Relaxed structures: Cmcm ZrSi2(010) on Pm-3m MgAu(100)

4 cells of ZrSi2(010) on 5 of MgAu(100), with [100] along [012]; the film is strained by −0.7% and −1.2% in the plane and +0.9% along its normal. The learned potential PET-MAD placed the film on the substrate, for up to three pairs of terminations. DFT then relaxed up to 6 Å on each side of the interface, with the rest of the substrate held and the rest of the film rigid, and the same atoms of each slab alone.

The interface (20 Au, 20 Mg, 32 Si and 16 Zr atoms), relaxed in r2SCAN+rVV10:
88
Lattice="3.2533 6.5066 0 -6.5066 3.2533 0 0 0 40.32" pbc="T T F"
Mg -0.003 0.001 7.101
Mg -3.257 3.254 7.101
Mg -0.003 3.254 7.101
Mg -3.257 6.508 7.101
Mg -0.003 6.508 7.101
Au -1.628 1.627 8.575
Au -4.881 4.881 8.575
Au -1.628 4.881 8.575
Au 1.626 4.881 8.575
Au -1.628 8.134 8.575
Mg -0.001 0.002 10.27
Mg -3.254 3.255 10.27
Mg -0.001 3.255 10.27
Mg -3.254 6.508 10.27
Mg -0.001 6.508 10.27
Au -1.627 1.627 11.873
Au -4.88 4.88 11.873
Au -1.627 4.88 11.873
Au 1.627 4.88 11.873
Au -1.627 8.133 11.873
Mg -6.49 3.277 13.437
Mg -3.267 3.211 13.497
Mg 0.05 3.266 13.503
Mg -3.28 6.503 13.502
Mg -0.03 6.542 13.494
Au -1.68 4.846 15.029
Au -1.542 1.606 15.089
Au 1.697 4.989 15.087
Au -4.898 4.781 15.182
Au -1.747 8.23 15.169
Mg -0.043 6.616 16.607
Mg 0.169 3.346 16.689
Mg -3.42 6.547 16.748
Mg -3.184 3.014 16.824
Mg -0.085 0.068 16.946
Au -1.65 4.924 17.881
Au -4.599 4.585 18.484
Au -1.888 7.968 18.464
Au -1.06 2.088 18.683
Au 1.226 5.465 18.667
Zr -3.176 1.683 20.507
Zr -6.432 3.299 20.466
Zr -1.541 4.923 20.538
Zr -4.812 6.568 20.478
Si -3.983 4.118 21.132
Si -2.376 7.357 21.108
Si -0.726 2.501 21.22
Si 0.884 5.756 21.219
Si -2.367 3.303 22.733
Si -5.595 4.93 22.703
Si -0.756 6.571 22.723
Si -3.981 8.171 22.701
Zr -1.543 0.863 23.582
Zr -4.805 2.49 23.58
Zr 0.083 4.121 23.599
Zr -3.177 5.743 23.596
Si -3.173 1.677 25.741
Si -0.733 2.49 25.742
Si -6.427 3.304 25.741
Si -3.986 4.117 25.742
Si -1.547 4.93 25.741
Si 0.894 5.744 25.742
Si -4.8 6.557 25.741
Si -2.359 7.37 25.742
Zr -2.361 3.303 27.891
Zr -5.615 4.93 27.891
Zr -0.735 6.556 27.891
Zr -3.988 8.183 27.891
Si -1.548 0.863 28.709
Si -4.801 2.49 28.709
Si 0.079 4.116 28.709
Si -3.174 5.743 28.709
Si -3.174 1.676 30.265
Si -6.428 3.303 30.265
Si -1.548 4.929 30.265
Si -4.801 6.556 30.265
Zr -0.734 2.489 31.025
Zr -3.987 4.115 31.025
Zr 0.893 5.742 31.025
Zr -2.361 7.369 31.025
Si -1.54 0.861 33.212
Si -4.794 2.488 33.212
Si -2.361 3.307 33.21
Si 0.086 4.115 33.212
Si -5.614 4.933 33.21
Si -3.167 5.741 33.212
Si -0.734 6.56 33.21
Si -3.988 8.187 33.21

The strained slab of Cmcm ZrSi2(010) alone (32 Si and 16 Zr atoms), relaxed in r2SCAN+rVV10:
48
Lattice="3.2533 6.5066 0 -6.5066 3.2533 0 0 0 25.6" pbc="T T F"
Zr -3.175 1.7 6.472
Zr -6.428 3.327 6.472
Zr -1.548 4.954 6.472
Zr -4.801 6.58 6.472
Si -0.735 2.513 6.913
Si -3.988 4.14 6.915
Si 0.892 5.767 6.915
Si -2.362 7.393 6.92
Si -2.357 3.325 8.552
Si -5.619 4.956 8.553
Si -0.738 6.582 8.554
Si -3.985 8.205 8.554
Zr -1.55 0.884 9.465
Zr -4.8 2.517 9.464
Zr 0.08 4.143 9.465
Zr -3.176 5.764 9.464
Si -3.175 1.7 11.61
Si -0.734 2.514 11.61
Si -6.428 3.327 11.61
Si -3.987 4.14 11.61
Si -1.548 4.954 11.61
Si 0.892 5.767 11.61
Si -4.801 6.58 11.61
Si -2.361 7.394 11.61
Zr -2.363 3.326 13.76
Zr -5.616 4.953 13.76
Zr -0.736 6.58 13.76
Zr -3.99 8.206 13.76
Si -1.549 0.886 14.577
Si -4.803 2.513 14.577
Si 0.077 4.139 14.577
Si -3.176 5.766 14.577
Si -3.176 1.699 16.134
Si -6.429 3.326 16.134
Si -1.549 4.953 16.134
Si -4.803 6.579 16.134
Zr -0.736 2.512 16.894
Zr -3.989 4.138 16.894
Zr 0.891 5.765 16.894
Zr -2.362 7.392 16.894
Si -1.542 0.885 19.081
Si -4.795 2.511 19.081
Si -2.362 3.33 19.079
Si 0.085 4.138 19.081
Si -5.616 4.957 19.079
Si -3.169 5.765 19.081
Si -0.736 6.583 19.079
Si -3.989 8.21 19.079

The interface (20 Au, 20 Mg, 32 Si and 16 Zr atoms), relaxed in r2SCAN+rVV10:
88
Lattice="3.2533 6.5066 0 -6.5066 3.2533 0 0 0 40.32" pbc="T T F"
Mg -0.003 0.001 7.054
Mg -3.257 3.254 7.054
Mg -0.003 3.254 7.054
Mg -3.257 6.508 7.054
Mg -0.003 6.508 7.054
Au -1.628 1.627 8.529
Au -4.881 4.881 8.529
Au -1.628 4.881 8.529
Au 1.626 4.881 8.529
Au -1.628 8.134 8.529
Mg -0.001 0.002 10.224
Mg -3.254 3.255 10.224
Mg -0.001 3.255 10.224
Mg -3.254 6.508 10.224
Mg -0.001 6.508 10.224
Au -1.627 1.627 11.826
Au -4.88 4.88 11.826
Au -1.627 4.88 11.826
Au 1.627 4.88 11.826
Au -1.627 8.133 11.826
Mg -3.241 3.241 13.434
Mg -6.495 3.265 13.434
Mg -0.002 3.253 13.446
Mg -3.267 6.517 13.435
Mg -0.012 6.492 13.434
Au -1.629 8.131 15.038
Au -1.657 1.577 15.058
Au -4.836 4.851 15.06
Au -1.675 4.913 15.06
Au 1.658 4.922 15.06
Mg 0 3.25 16.486
Mg -3.273 3.217 16.652
Mg -3.23 6.547 16.675
Mg -0.043 6.523 16.659
Mg -3.218 9.735 16.663
Au -1.528 1.611 18.148
Au -1.633 4.758 18.155
Au 1.507 4.893 18.163
Au -4.871 4.984 18.152
Au -1.616 8.143 18.157
Si 0.006 3.241 19.481
Si -3.246 4.878 20.088
Si 1.64 6.507 20.101
Si -1.616 8.129 20.59
Zr -2.42 2.449 20.91
Zr -5.693 4.073 20.916
Zr -0.789 5.681 20.907
Zr -4.064 7.307 20.911
Si -0.8 1.632 23.036
Si -1.609 4.063 23.024
Si 0.821 4.87 23.034
Si -4.875 5.693 23.026
Si -4.056 3.255 23.064
Si -2.429 6.5 23.062
Si 0.015 7.317 23.054
Si -3.248 8.944 23.056
Zr 0.011 3.251 25.231
Zr -3.243 4.878 25.231
Zr 1.637 6.504 25.231
Zr -1.616 8.131 25.231
Si -2.429 2.437 26.049
Si -5.682 4.064 26.049
Si -0.802 5.691 26.049
Si -4.056 7.317 26.049
Si -0.802 1.625 27.591
Si -4.055 3.252 27.591
Si 0.825 4.879 27.591
Si -2.428 6.505 27.591
Zr -1.615 4.065 28.407
Zr -4.869 5.692 28.407
Zr 0.011 7.319 28.407
Zr -3.242 8.945 28.407
Si -2.429 2.44 30.559
Si 0.012 3.253 30.558
Si -5.682 4.067 30.559
Si -3.241 4.88 30.558
Si -0.802 5.694 30.559
Si 1.639 6.506 30.558
Si -4.055 7.32 30.559
Si -1.614 8.133 30.558
Zr -0.805 1.624 32.678
Zr -4.059 3.251 32.678
Zr 0.821 4.878 32.678
Zr -2.432 6.504 32.678
Si -1.62 4.064 33.31
Si -4.873 5.69 33.31
Si 0.007 7.317 33.31
Si -3.247 8.944 33.31

The strained slab of Cmcm ZrSi2(010) alone (32 Si and 16 Zr atoms), relaxed in r2SCAN+rVV10:
48
Lattice="3.2533 6.5066 0 -6.5066 3.2533 0 0 0 26.88" pbc="T T F"
Si 0.009 3.248 7.042
Si -3.244 4.875 7.042
Si 1.636 6.501 7.042
Si -1.617 8.128 7.042
Zr -2.431 2.435 7.555
Zr -5.684 4.061 7.555
Zr -0.804 5.688 7.555
Zr -4.057 7.315 7.555
Si -0.804 1.622 9.694
Si -4.057 3.248 9.694
Si -1.617 4.062 9.687
Si 0.823 4.875 9.694
Si -4.87 5.688 9.687
Si -2.43 6.502 9.694
Si 0.01 7.315 9.687
Si -3.244 8.941 9.687
Zr 0.009 3.248 11.852
Zr -3.244 4.875 11.852
Zr 1.636 6.501 11.852
Zr -1.617 8.128 11.852
Si -2.43 2.435 12.669
Si -5.684 4.061 12.669
Si -0.804 5.688 12.669
Si -4.057 7.315 12.669
Si -0.803 1.623 14.212
Si -4.056 3.249 14.212
Si 0.824 4.876 14.212
Si -2.43 6.503 14.212
Zr -1.616 4.063 15.028
Zr -4.87 5.689 15.028
Zr 0.01 7.316 15.028
Zr -3.243 8.943 15.028
Si -2.43 2.438 17.18
Si 0.011 3.25 17.178
Si -5.683 4.064 17.18
Si -3.242 4.877 17.178
Si -0.803 5.691 17.18
Si 1.638 6.504 17.178
Si -4.057 7.318 17.18
Si -1.615 8.13 17.178
Zr -0.807 1.622 19.298
Zr -4.06 3.248 19.298
Zr 0.82 4.875 19.298
Zr -2.433 6.502 19.298
Si -1.621 4.061 19.93
Si -4.875 5.688 19.93
Si 0.006 7.314 19.93
Si -3.248 8.941 19.93

The interface (20 Au, 20 Mg, 32 Si and 16 Zr atoms), relaxed in r2SCAN+rVV10:
88
Lattice="3.2533 6.5066 0 -6.5066 3.2533 0 0 0 40.32" pbc="T T F"
Au -1.629 1.624 6.91
Au -4.883 4.878 6.91
Au -1.629 4.878 6.91
Au 1.624 4.878 6.91
Au -1.63 8.131 6.91
Mg -3.256 3.252 8.374
Mg -0.003 3.252 8.374
Mg -3.256 6.505 8.374
Mg -0.003 6.505 8.374
Mg 3.251 6.505 8.374
Au -1.627 1.628 10.081
Au -4.88 4.881 10.081
Au -1.627 4.881 10.081
Au 1.627 4.881 10.081
Au -1.627 8.135 10.081
Mg 0 0 11.688
Mg -3.253 3.253 11.688
Mg 0 3.253 11.688
Mg -3.253 6.507 11.688
Mg 0 6.507 11.688
Au -1.644 1.64 13.276
Au -4.893 4.865 13.277
Au -1.614 4.896 13.276
Au 1.643 4.867 13.278
Au -1.627 8.134 13.315
Mg -0.002 3.254 14.834
Mg -3.252 3.295 14.88
Mg -3.253 6.467 14.882
Mg 0.037 6.506 14.882
Mg 3.212 6.51 14.881
Au -1.628 8.139 16.393
Au -1.603 1.71 16.518
Au 1.598 4.8 16.516
Au -4.96 4.907 16.513
Au -1.548 4.851 16.519
Mg -3.36 3.313 18.039
Mg 3.194 6.405 18.039
Mg -3.15 6.457 18.037
Mg 0.047 6.611 18.037
Mg 0.004 3.251 18.162
Si -1.635 8.143 19.758
Si -3.266 4.892 20.294
Si 1.615 6.521 20.29
Si -0.012 3.266 20.831
Zr -2.483 2.438 21
Zr -5.689 4.049 20.999
Zr -0.842 5.735 20.998
Zr -4.047 7.348 20.994
Si -4.087 3.259 23.138
Si -2.445 6.527 23.136
Si -0.019 7.339 23.128
Si -3.26 8.953 23.127
Si -0.83 1.635 23.16
Si -1.645 4.085 23.156
Si 0.805 4.897 23.159
Si -4.887 5.702 23.155
Zr -0.013 3.267 25.323
Zr -3.266 4.893 25.323
Zr 1.614 6.52 25.323
Zr -1.64 8.146 25.323
Si -2.453 2.453 26.141
Si -5.706 4.08 26.141
Si -0.826 5.706 26.141
Si -4.079 7.333 26.141
Si -0.825 1.641 27.683
Si -4.079 3.268 27.683
Si 0.801 4.894 27.683
Si -2.452 6.521 27.683
Zr -1.639 4.081 28.499
Zr -4.892 5.708 28.499
Zr -0.012 7.334 28.499
Zr -3.266 8.961 28.499
Si -0.011 3.269 30.649
Si -3.265 4.896 30.649
Si 1.615 6.522 30.649
Si -1.638 8.149 30.649
Si -2.452 2.456 30.651
Si -5.706 4.083 30.651
Si -0.826 5.709 30.651
Si -4.079 7.336 30.651
Zr -0.829 1.64 32.77
Zr -4.082 3.267 32.77
Zr 0.798 4.893 32.77
Zr -2.456 6.52 32.77
Si -1.644 4.079 33.401
Si -4.897 5.706 33.401
Si -0.017 7.333 33.401
Si -3.27 8.959 33.401
